Relaxed point defects in MgGe3Se6 (R3)

Each is one defect in a periodic cell, named by the atoms that it adds and removes. Nearby atoms may have rearranged, and its site needn't be the most stable one. Unless it was free, the lattice is the bulk crystal's, which may come from another functional.

Ge in place of one Se atom (Ge16Mg5Se29, charge +2), loosely relaxed in r2SCAN+rVV10:
50
Lattice="0 -7.4571 -6.6005 9.6871 -5.5928 0 -3.229 -9.3214 6.6005" pbc="T T T"
Mg 6.569 -11.203 -6.525
Ge 3.225 -9.599 -6.129
Ge 0.059 -7.455 -5.414
Se 8.536 -15.015 -4.894
Se 2.409 -7.539 -4.933
Se 5.622 -13.185 -4.812
Se 8.672 -11.031 -4.796
Se 5.318 -9.421 -4.832
Se 2.059 -11.149 -4.711
Se 4.233 -14.772 -1.778
Ge 3.025 -16.954 -1.741
Se 1.196 -13.143 -1.712
Se 7.766 -13.138 -1.676
Se 4.188 -11.286 -1.706
Se 1.107 -9.133 -1.664
Se 7.553 -9.131 -1.682
Se 4.508 -7.476 -1.69
Se 0.992 -5.585 -1.693
Se 7.383 -16.858 -1.64
Ge 6.494 -11.198 -1.166
Ge -0.005 -11.168 -1.143
Ge 3.282 -5.551 -1.076
Mg 6.315 -14.88 -0.129
Ge 0.077 -7.328 -0.079
Ge 3.247 -13.132 -0.047
Mg 3.283 -9.366 0.005
Ge 6.479 -7.464 0.013
Mg -0.119 -14.684 0.136
Mg -0.056 -3.803 0.067
Ge 6.339 -18.359 0.22
Ge 3.059 -16.789 0.73
Ge 0.077 -11.256 1.222
Ge 6.462 -11.219 1.211
Ge 3.316 -5.659 1.297
Se 2.109 -14.777 1.595
Se 5.292 -16.73 1.668
Se 5.258 -13.185 1.692
Se 2.368 -11.361 1.736
Se -1.073 -9.246 1.749
Se 5.411 -9.159 1.719
Se 2.006 -7.587 1.67
Se -0.909 -5.739 1.734
Se -1.338 -13.077 1.796
Ge -0.217 -9.133 4.129
Se -2.014 -7.399 4.748
Se -1.8 -11.123 4.843
Se 4.135 -15.016 4.916
Se 4.674 -11.342 5.027
Se 1.087 -12.738 5.09
Ge 6.431 -14.906 5.409

Ge in place of one Se atom (Ge16Mg5Se29, charge +4), loosely relaxed in r2SCAN+rVV10:
50
Lattice="0 -7.4571 -6.6005 9.6871 -5.5928 0 -3.229 -9.3214 6.6005" pbc="T T T"
Ge 3.353 -9.54 -6.232
Ge 0 -7.476 -5.414
Se 8.68 -10.908 -5.021
Se 8.393 -14.988 -4.924
Se 5.498 -13.189 -4.892
Se 2.318 -7.586 -4.893
Se 2.001 -11.104 -4.849
Se 5.294 -9.514 -4.74
Se 7.76 -13.029 -1.897
Se 0.988 -5.576 -1.874
Se 7.464 -9.128 -1.761
Se 4.297 -14.645 -1.748
Se 1.19 -13.128 -1.651
Se 4.086 -11.304 -1.748
Se 0.997 -9.15 -1.733
Se 4.474 -7.493 -1.748
Se 7.338 -16.91 -1.632
Se 1.198 -16.936 -1.342
Ge 6.404 -11.174 -1.259
Ge 3.602 -16.785 -1.184
Ge 3.257 -5.562 -1.168
Ge -0.026 -11.178 -1.074
Ge 6.621 -18.935 -0.364
Ge 0.078 -7.195 -0.309
Mg 6.565 -14.678 -0.249
Mg 3.231 -9.309 -0.06
Mg 0.028 -14.957 0.01
Ge 3.182 -12.977 0.008
Ge 6.411 -7.447 -0.048
Mg 6.443 -3.784 -0.006
Mg -0.104 -3.745 -0.042
Ge 2.747 -16.722 1.038
Ge 6.445 -11.211 1.12
Ge 3.172 -5.649 1.208
Ge 0.053 -11.171 1.306
Se 5.219 -13.197 1.623
Se 1.876 -7.605 1.571
Se -0.928 -5.782 1.608
Se 5.369 -9.167 1.656
Se 2.049 -14.635 1.777
Se -1.288 -13.094 1.789
Se 2.352 -11.26 1.788
Se -1.426 -9.392 1.894
Ge 6.654 -16.917 2.537
Se 4.11 -14.985 4.842
Se 4.521 -11.384 4.834
Se -1.997 -7.441 4.752
Se -2.102 -11.288 4.877
Se 1.013 -12.775 4.992
Ge 6.386 -14.928 5.419

Ge in place of one Se atom (Ge16Mg5Se29, charge -2), relaxed in r2SCAN+rVV10:
50
Lattice="0 -7.4571 -6.6005 9.6871 -5.5928 0 -3.229 -9.3214 6.6005" pbc="T T T"
Ge 0.027 -7.456 -5.402
Se 2.191 -10.909 -5.019
Se 8.502 -15.023 -4.914
Se 5.566 -13.155 -4.894
Se 8.567 -11.039 -4.906
Se 5.323 -9.485 -4.912
Se 2.308 -7.479 -4.859
Se 1.053 -13.264 -1.788
Se 4.19 -11.155 -1.775
Se 4.378 -14.674 -1.687
Se 7.701 -13.13 -1.678
Se 7.577 -9.168 -1.702
Se 4.486 -7.621 -1.67
Se 0.941 -5.748 -1.697
Se 7.401 -16.839 -1.636
Se 1.093 -9.213 -1.616
Ge 3.27 -16.761 -1.37
Ge 6.442 -11.177 -1.161
Ge 3.25 -5.688 -1.163
Ge 0.02 -11.268 -1.115
Mg 0.046 -3.717 -0.066
Ge 6.428 -18.619 0.012
Mg 6.369 -14.881 0.036
Ge 3.194 -13.065 -0.023
Ge 6.493 -7.468 -0.02
Ge -0.036 -7.431 0.023
Mg 3.289 -9.362 0.051
Mg -0.101 -14.788 0.18
Ge 3.165 -16.837 1.029
Ge 6.463 -11.231 1.215
Ge 3.26 -5.544 1.207
Ge -0.074 -11.152 1.264
Se 5.455 -16.857 1.661
Se 2.056 -14.89 1.721
Se 5.397 -9.18 1.733
Se -1.188 -9.108 1.676
Se 2.046 -7.529 1.712
Se -0.883 -5.649 1.691
Se -1.309 -13.086 1.796
Se 5.283 -13.14 1.827
Se 2.046 -10.975 2.29
Ge 1.033 -9.498 4.149
Se 1.083 -13.03 4.822
Se -2.052 -11.277 4.79
Se 4.155 -15.014 4.898
Se 4.564 -11.28 4.896
Se -2.085 -7.337 4.941
Ge 6.465 -14.945 5.428
Ge 0.123 -11.118 6.431
Mg 3.21 -13.063 6.562

Ge in place of one Se atom (Ge16Mg5Se29, charge -1, atomic moments summing to 0.7 μB), loosely relaxed in r2SCAN+rVV10:
50
Lattice="0 -7.4571 -6.6005 9.6871 -5.5928 0 -3.229 -9.3214 6.6005" pbc="T T T"
Ge 0.036 -7.446 -5.4
Se 2.191 -10.895 -5.017
Se 8.494 -15.01 -4.912
Se 5.555 -13.137 -4.893
Se 8.567 -11.033 -4.909
Se 5.308 -9.459 -4.9
Se 2.323 -7.49 -4.859
Se 7.424 -16.876 -1.662
Se 4.425 -14.741 -1.749
Se 1.139 -13.236 -1.693
Se 7.685 -13.121 -1.685
Se 4.131 -11.207 -1.678
Se 7.539 -9.161 -1.698
Se 4.483 -7.632 -1.655
Se 0.93 -5.74 -1.688
Se 1.085 -9.187 -1.617
Ge 3.263 -16.809 -1.39
Ge 3.24 -5.694 -1.163
Ge 0.025 -11.237 -1.098
Ge 6.437 -11.176 -1.141
Ge 3.319 -13.192 -0.113
Mg 0.031 -3.712 -0.054
Ge 6.438 -18.622 0.027
Mg 6.415 -14.911 0.007
Ge -0.049 -7.422 0.019
Ge 6.494 -7.442 -0.014
Mg 3.248 -9.335 0.108
Mg -0.127 -14.784 0.203
Ge 3.179 -16.841 1.015
Ge 6.456 -11.201 1.235
Ge 3.247 -5.532 1.206
Ge -0.096 -11.147 1.273
Se 5.464 -16.849 1.646
Se 2.123 -14.821 1.656
Se 5.39 -9.157 1.749
Se -1.195 -9.094 1.684
Se 2.014 -7.502 1.733
Se -0.897 -5.65 1.705
Se -1.32 -13.082 1.815
Se 5.241 -13.137 1.771
Se 2.048 -10.99 2.251
Ge 1.023 -9.514 4.11
Se 1.083 -13.04 4.822
Se -2.066 -11.288 4.792
Se 4.155 -15.006 4.894
Se 4.577 -11.299 4.893
Se -2.075 -7.341 4.938
Ge 6.469 -14.947 5.43
Ge 0.105 -11.125 6.409
Mg 3.207 -13.058 6.563

Se in place of one Mg atom (Ge15Mg4Se31, charge +2), loosely relaxed in r2SCAN+rVV10:
50
Lattice="0 -7.4571 -6.6005 9.6871 -5.5928 0 -3.229 -9.3214 6.6005" pbc="T T T"
Ge -0.031 -7.433 -5.442
Se 8.459 -14.992 -4.946
Se 5.548 -13.138 -4.912
Se 2.101 -10.989 -4.926
Se 8.589 -10.987 -4.921
Se 5.204 -9.437 -4.902
Se 2.317 -7.548 -4.895
Se 7.368 -16.872 -1.691
Se 4.297 -14.702 -1.683
Se 1.256 -13.152 -1.658
Se 7.716 -13.124 -1.708
Se 4.13 -11.272 -1.682
Se 1.052 -9.159 -1.712
Se 7.478 -9.136 -1.735
Se 4.469 -7.507 -1.729
Se 0.91 -5.699 -1.738
Ge 6.455 -11.192 -1.171
Ge 3.205 -5.585 -1.183
Ge 3.262 -16.743 -1.145
Ge -0.02 -11.182 -1.147
Mg -0.031 -3.74 -0.064
Ge 6.4 -18.587 -0.008
Se 0.012 -14.915 0.037
Mg 6.486 -14.895 -0.006
Ge 3.304 -12.991 0.038
Mg 3.232 -9.294 -0.005
Ge -0.006 -7.414 -0.007
Ge 6.43 -7.438 -0.035
Ge 3.222 -1.914 -0.02
Ge 3.226 -16.824 1.226
Ge 0.038 -11.176 1.224
Ge 6.467 -11.148 1.206
Ge 3.233 -5.573 1.194
Se 5.544 -16.849 1.736
Se -1.214 -13.167 1.729
Se 5.269 -13.137 1.73
Se 2.34 -11.272 1.742
Se -1.079 -9.159 1.725
Se 5.37 -9.115 1.706
Se 1.994 -7.53 1.686
Se -0.904 -5.677 1.702
Se 2.14 -14.737 1.751
Se 4.165 -14.975 4.824
Se 1.056 -12.861 4.877
Se -1.969 -11.263 4.861
Se 4.453 -11.249 4.884
Se 0.921 -9.397 4.909
Se -2.127 -7.262 4.892
Ge 6.469 -14.924 5.381
Mg 3.214 -13.066 6.571

Se in place of one Mg atom (Ge15Mg4Se31, charge -2), relaxed in r2SCAN+rVV10:
50
Lattice="0 -7.4571 -6.6005 9.6871 -5.5928 0 -3.229 -9.3214 6.6005" pbc="T T T"
Ge 3.209 -9.318 -6.567
Ge 0.004 -7.419 -5.489
Se 8.48 -14.977 -4.972
Se 5.537 -13.159 -4.925
Se 8.54 -11.039 -4.939
Se 2.046 -11.089 -4.79
Se 5.317 -9.47 -4.829
Se 2.261 -7.416 -4.815
Se 4.377 -14.785 -1.79
Se 7.408 -16.843 -1.744
Se 1.188 -13.171 -1.747
Se 7.711 -13.121 -1.697
Se 4.166 -11.213 -1.746
Se 1.068 -9.174 -1.698
Se 7.544 -9.169 -1.701
Se 4.413 -7.588 -1.686
Se 0.931 -5.703 -1.7
Ge 3.265 -16.733 -1.176
Ge 6.435 -11.195 -1.165
Ge 3.241 -5.595 -1.165
Ge -0.014 -11.201 -1.145
Se 0.095 -14.906 -0.064
Ge 6.431 -7.468 -0.067
Ge 6.432 -18.627 -0.037
Mg 6.419 -14.919 -0.03
Mg 3.23 -9.374 0.027
Ge 0.006 -7.436 0.034
Mg 0.038 -3.714 -0.042
Ge 3.282 -13.045 0.089
Ge 3.22 -16.845 1.202
Ge 0.04 -11.17 1.226
Ge 6.474 -11.21 1.207
Ge 3.213 -5.575 1.203
Se 5.538 -16.844 1.699
Se -1.148 -13.141 1.749
Se -1.137 -9.165 1.674
Se 5.4 -9.16 1.702
Se 2.022 -7.561 1.685
Se -0.889 -5.644 1.686
Se 2.117 -14.855 1.884
Se 5.35 -13.165 1.866
Se 2.285 -11.13 1.865
Se -2.204 -7.343 4.739
Se 4.115 -14.992 4.849
Se 1.103 -12.949 4.807
Se -2.074 -11.309 4.75
Se 0.962 -9.284 4.8
Se 4.418 -11.265 4.862
Ge 6.447 -14.966 5.323
Mg 3.175 -13.035 6.568

Se in place of one Mg atom (Ge15Mg4Se31, charge +1, atomic moments summing to 0.7 μB), loosely relaxed in r2SCAN+rVV10:
50
Lattice="0 -7.4571 -6.6005 9.6871 -5.5928 0 -3.229 -9.3214 6.6005" pbc="T T T"
Ge -0.029 -7.432 -5.442
Se 8.462 -14.995 -4.944
Se 5.549 -13.135 -4.91
Se 2.103 -10.993 -4.932
Se 8.578 -11.006 -4.907
Se 5.211 -9.436 -4.902
Se 2.309 -7.527 -4.892
Se 7.376 -16.851 -1.717
Se 4.313 -14.733 -1.715
Se 1.234 -13.143 -1.682
Se 7.711 -13.122 -1.701
Se 4.139 -11.254 -1.703
Se 1.057 -9.161 -1.702
Se 7.494 -9.144 -1.735
Se 4.461 -7.522 -1.719
Se 0.915 -5.697 -1.736
Ge 3.268 -16.75 -1.16
Ge 6.447 -11.19 -1.169
Ge 3.212 -5.588 -1.181
Ge -0.029 -11.182 -1.142
Mg -0.027 -3.74 -0.063
Ge 6.41 -18.595 -0.026
Se 0.032 -14.89 0.02
Mg 6.454 -14.898 -0.008
Mg 3.23 -9.318 0.003
Ge -0.009 -7.418 0.004
Ge 6.433 -7.447 -0.035
Ge 3.298 -13 0.061
Ge 3.223 -16.815 1.216
Ge 0.037 -11.165 1.229
Ge 6.469 -11.162 1.207
Ge 3.236 -5.574 1.195
Se 5.535 -16.848 1.727
Se -1.194 -13.152 1.743
Se -1.106 -9.152 1.714
Se 5.374 -9.125 1.704
Se 2.004 -7.532 1.689
Se -0.896 -5.661 1.7
Se 2.126 -14.767 1.808
Se 5.299 -13.135 1.79
Se 2.318 -11.222 1.786
Se 4.161 -14.986 4.837
Se -2.137 -7.279 4.845
Se 1.064 -12.867 4.878
Se -1.983 -11.269 4.858
Se 4.44 -11.267 4.865
Se 0.933 -9.381 4.878
Ge 6.468 -14.92 5.378
Mg 3.224 -13.061 6.575
Ge -0.001 -11.21 6.573

Se in place of one Mg atom (Ge15Mg4Se31, charge -1, atomic moments summing to 0.7 μB), relaxed in r2SCAN+rVV10:
50
Lattice="0 -7.4571 -6.6005 9.6871 -5.5928 0 -3.229 -9.3214 6.6005" pbc="T T T"
Ge -0.003 -7.429 -5.476
Se 8.476 -14.989 -4.97
Se 5.547 -13.154 -4.918
Se 2.075 -11.05 -4.852
Se 8.563 -11.028 -4.939
Se 5.271 -9.464 -4.876
Se 2.286 -7.467 -4.864
Se 4.36 -14.775 -1.772
Se 7.4 -16.859 -1.739
Se 1.204 -13.162 -1.729
Se 7.714 -13.128 -1.694
Se 4.161 -11.221 -1.732
Se 1.066 -9.176 -1.696
Se 7.528 -9.169 -1.708
Se 4.426 -7.573 -1.697
Se 0.927 -5.71 -1.717
Ge 3.268 -16.737 -1.178
Ge 6.436 -11.203 -1.162
Ge 3.231 -5.598 -1.174
Ge -0.019 -11.197 -1.136
Ge 6.428 -18.625 -0.053
Se 0.101 -14.881 -0.067
Ge 6.427 -7.471 -0.055
Mg 0.015 -3.733 -0.054
Mg 6.423 -14.913 -0.023
Mg 3.229 -9.367 0.028
Ge 0.005 -7.437 0.028
Ge 3.211 -1.879 0.013
Ge 3.289 -13.032 0.108
Ge 3.223 -16.836 1.202
Ge 0.031 -11.165 1.235
Ge 6.474 -11.204 1.211
Ge 3.228 -5.578 1.196
Se 5.542 -16.864 1.691
Se -1.173 -13.152 1.722
Se -1.138 -9.156 1.691
Se 5.396 -9.156 1.704
Se 2.024 -7.549 1.693
Se -0.887 -5.654 1.687
Se 2.133 -14.846 1.888
Se 5.342 -13.16 1.869
Se 2.276 -11.143 1.866
Se -2.211 -7.318 4.747
Se 4.125 -15.007 4.845
Se 1.079 -12.917 4.832
Se -2.033 -11.291 4.801
Se 0.949 -9.32 4.828
Se 4.42 -11.272 4.863
Ge 6.446 -14.946 5.341
Mg 3.192 -13.058 6.564

Se in place of one Mg atom (Ge15Mg4Se31, charge -3, atomic moments summing to 0.7 μB), relaxed in r2SCAN+rVV10:
50
Lattice="0 -7.4571 -6.6005 9.6871 -5.5928 0 -3.229 -9.3214 6.6005" pbc="T T T"
Ge 3.216 -9.323 -6.576
Ge -0.002 -7.416 -5.503
Se 8.498 -14.992 -4.976
Se 5.534 -13.148 -4.92
Se 8.505 -11.08 -4.904
Se 2.041 -11.103 -4.773
Se 5.333 -9.464 -4.829
Se 2.258 -7.388 -4.819
Se 7.42 -16.8 -1.774
Se 4.375 -14.783 -1.785
Se 1.174 -13.17 -1.748
Se 7.695 -13.123 -1.69
Se 4.163 -11.203 -1.744
Se 1.082 -9.172 -1.695
Se 7.544 -9.169 -1.697
Se 4.407 -7.599 -1.684
Se 0.933 -5.694 -1.703
Ge 3.26 -16.73 -1.165
Ge 6.429 -11.191 -1.169
Ge 3.242 -5.598 -1.166
Ge -0.019 -11.196 -1.146
Se 0.061 -14.901 -0.073
Ge 6.435 -7.459 -0.067
Ge 6.413 -18.624 -0.037
Mg 6.422 -14.935 -0.024
Mg 3.227 -9.371 0.034
Ge 0.008 -7.446 0.036
Mg 0.048 -3.716 -0.047
Ge 3.274 -13.052 0.113
Ge 3.23 -16.83 1.207
Ge 0.06 -11.174 1.222
Ge 6.475 -11.21 1.204
Ge 3.213 -5.577 1.201
Se 5.534 -16.805 1.739
Se -1.123 -13.148 1.747
Se -1.13 -9.18 1.673
Se 5.402 -9.159 1.692
Se 2.029 -7.561 1.692
Se -0.891 -5.629 1.681
Se 2.096 -14.866 1.892
Se 5.368 -13.17 1.868
Se 2.297 -11.115 1.887
Se -2.081 -11.336 4.731
Se -2.195 -7.378 4.691
Se 1.124 -12.973 4.804
Se 4.38 -11.258 4.829
Se 0.96 -9.271 4.808
Se 4.119 -14.982 4.854
Ge 6.457 -14.983 5.314
Mg 3.187 -13.025 6.566

Se in place of one Ge atom (Ge14Mg5Se31, charge +2), loosely relaxed in r2SCAN+rVV10:
50
Lattice="0 -7.4571 -6.6005 9.6871 -5.5928 0 -3.229 -9.3214 6.6005" pbc="T T T"
Se -0.038 -7.469 -5.126
Se 2.132 -11.058 -4.957
Se 8.483 -15.137 -4.947
Se 5.586 -13.154 -4.891
Se 2.341 -7.735 -4.91
Se 5.017 -9.376 -4.836
Se 7.425 -16.852 -1.787
Se 7.768 -13.073 -1.812
Se 1.072 -9.135 -1.753
Se 0.965 -5.718 -1.769
Se 4.278 -14.759 -1.684
Se 1.269 -13.151 -1.73
Se 4.148 -11.296 -1.733
Se 7.499 -9.155 -1.698
Se 4.508 -7.527 -1.734
Ge 0.058 -11.191 -1.211
Ge 6.448 -11.208 -1.196
Ge 3.252 -5.601 -1.186
Ge 3.236 -16.787 -1.093
Ge 6.598 -18.627 -0.244
Mg 6.559 -14.816 -0.195
Mg 0.009 -3.841 -0.074
Mg 3.157 -20.369 0.045
Mg 0.064 -14.919 0.025
Ge 3.237 -13.021 -0.029
Mg 3.256 -9.332 -0.05
Ge 0.032 -7.453 -0.033
Ge 6.405 -7.459 -0.026
Ge 0.048 -11.175 1.163
Ge 6.481 -11.237 1.179
Ge 3.262 -5.621 1.188
Ge 3.076 -16.788 1.283
Se 5.248 -13.222 1.643
Se -1.241 -13.093 1.633
Se -1.114 -9.174 1.635
Se 2.357 -11.278 1.684
Se 5.408 -9.181 1.72
Se 2.037 -7.59 1.657
Se -0.895 -5.726 1.692
Se 5.268 -19.551 1.767
Se 2.123 -14.7 1.758
Se 5.36 -17.133 1.957
Se 1.059 -12.869 4.842
Se -2.072 -11.238 4.935
Se 4.487 -11.236 4.872
Se 0.929 -9.434 4.908
Se -2.107 -7.386 4.954
Se 4.171 -14.925 5.055
Ge 6.434 -14.928 5.612
Ge -0.034 -11.248 6.483

Se in place of one Ge atom (Ge14Mg5Se31, charge +4), loosely relaxed in r2SCAN+rVV10:
50
Lattice="0 -7.4571 -6.6005 9.6871 -5.5928 0 -3.229 -9.3214 6.6005" pbc="T T T"
Se -0.043 -7.522 -5.162
Se 1.948 -10.94 -4.999
Se 8.736 -10.749 -4.903
Se 2.343 -7.612 -4.913
Se 5.38 -12.879 -4.811
Se 4.945 -9.322 -4.765
Se 7.819 -13.122 -1.955
Se 7.546 -9.073 -1.862
Se 0.975 -5.797 -1.869
Se 4.158 -11.276 -1.786
Se 1.101 -9.173 -1.802
Se 7.467 -16.916 -1.738
Se 4.305 -14.766 -1.663
Se 1.302 -13.183 -1.721
Se 4.554 -7.462 -1.631
Ge 6.495 -11.236 -1.445
Ge 0.103 -11.227 -1.203
Ge 3.2 -5.506 -1.204
Ge 3.345 -16.759 -0.882
Mg 6.642 -14.79 -0.288
Ge 6.743 -18.79 -0.242
Mg 0.023 -3.927 -0.228
Ge 3.28 -13.029 -0.054
Mg 3.267 -9.324 -0.073
Ge 0.105 -7.547 -0.061
Ge 6.204 -6.699 -0.078
Mg 3.156 -20.21 0.138
Mg 0.127 -14.9 0.095
Ge 6.603 -11.347 0.989
Ge 0.097 -11.17 1.177
Ge 3.062 -5.512 1.164
Se 7.477 -8.139 1.343
Ge 3.07 -16.756 1.511
Se 5.322 -13.248 1.537
Se -1.077 -9.173 1.613
Se -0.82 -5.796 1.594
Se -1.231 -13.073 1.688
Se 2.431 -11.257 1.669
Se 2.061 -7.587 1.653
Se 2.182 -14.61 1.844
Se 5.525 -9.403 1.879
Se 5.108 -17.492 2.582
Se 1.068 -12.802 4.874
Se -2.042 -11.226 4.89
Se -2.017 -7.44 4.913
Se 4.212 -14.69 4.966
Se 4.545 -11.215 5.031
Se 1.055 -9.401 5.019
Ge 6.481 -14.938 5.635
Ge -0.055 -11.168 6.515

Mg in place of one Ge atom (Ge29Mg11Se60, charge -2), relaxed in r2SCAN+rVV10:
100
Lattice="-6.458 11.1857 0 3.229 -1.8643 13.2009 9.6871 9.3214 -6.6005" pbc="T T T"
Ge 9.694 9.323 -5.395
Ge 6.461 14.914 -5.411
Se 8.604 11.366 -4.92
Se 5.238 12.951 -4.919
Se 5.388 16.957 -4.909
Se 2.005 18.551 -4.914
Se 7.62 9.261 -1.787
Se 4.301 18.751 -1.798
Se 0.919 5.495 -1.707
Se 4.288 7.629 -1.705
Se 1.224 9.237 -1.696
Se -2.305 11.079 -1.708
Se 4.12 11.106 -1.683
Se 1.04 13.218 -1.705
Se 7.497 13.212 -1.679
Se -1.994 14.842 -1.699
Se 4.453 14.807 -1.701
Se 0.936 16.676 -1.691
Ge 3.221 5.599 -1.179
Ge -0.008 11.179 -1.166
Ge 6.44 11.157 -1.154
Ge 3.253 16.78 -1.171
Ge 0.004 3.73 -0.015
Mg 0.001 7.461 -0.011
Mg 6.543 7.519 -0.024
Ge -3.23 9.32 -0.012
Ge 3.255 9.339 -0.014
Mg 9.685 9.326 -0.002
Mg -3.229 13.057 -0.013
Mg 3.231 13.058 -0.007
Ge 0.017 14.943 0
Ge 6.436 14.907 -0.008
Ge 3.231 5.596 1.192
Ge -0.006 11.192 1.207
Ge 6.483 11.222 1.219
Ge 3.185 16.795 1.203
Se 1.99 3.647 1.685
Se -0.921 5.504 1.691
Se 5.537 5.529 1.681
Se 2.154 7.643 1.684
Se -1.235 9.23 1.693
Se 5.234 9.247 1.677
Se -4.14 11.093 1.69
Se 2.299 11.094 1.704
Se -1.092 13.236 1.689
Se 5.351 13.246 1.707
Se 1.993 14.793 1.684
Se 5.516 16.697 1.666
Se 8.556 7.586 1.778
Se 8.74 11.171 1.788
Se 0.968 1.828 4.813
Se 4.32 3.918 4.914
Se 1.228 5.508 4.896
Se 7.7 5.506 4.911
Se -2.302 7.364 4.9
Se 4.157 7.363 4.893
Se 10.621 7.354 4.887
Se 1.045 9.498 4.899
Se 7.51 9.497 4.885
Se -1.995 11.13 4.909
Se 4.462 11.108 4.899
Se 0.938 12.953 4.893
Se 7.374 12.956 4.909
Se 4.291 15.088 4.896
Ge 3.202 1.889 5.435
Ge -0.006 7.448 5.428
Ge 6.454 7.452 5.42
Ge 3.228 13.05 5.432
Mg -0.005 3.638 6.585
Mg 6.459 3.732 6.594
Ge 3.215 5.568 6.581
Ge 9.692 5.598 6.591
Mg 3.218 9.315 6.581
Mg 9.687 9.318 6.571
Mg -3.323 9.366 6.567
Ge -0.027 11.189 6.598
Ge 6.459 11.178 6.59
Mg 6.46 14.914 6.593
Ge 3.248 1.829 7.806
Ge -0.004 7.46 7.796
Ge 6.461 7.459 7.793
Ge 3.236 13.046 7.806
Se 5.578 1.796 8.284
Se 2.167 3.895 8.278
Se 8.627 3.912 8.3
Se -1.221 5.502 8.281
Se 5.233 5.513 8.297
Se 2.313 7.361 8.284
Se 8.77 7.369 8.287
Se -1.09 9.5 8.278
Se 5.379 9.502 8.29
Se 2.01 11.087 8.289
Se 5.548 12.952 8.298
Se 2.078 -0.098 8.372
Se 4.3 0.174 11.506
Se 1.235 1.787 11.482
Se 1.055 5.763 11.488
Se -1.999 7.379 11.496
Ge -0.007 3.723 12.019
Ge -3.228 9.323 12.033
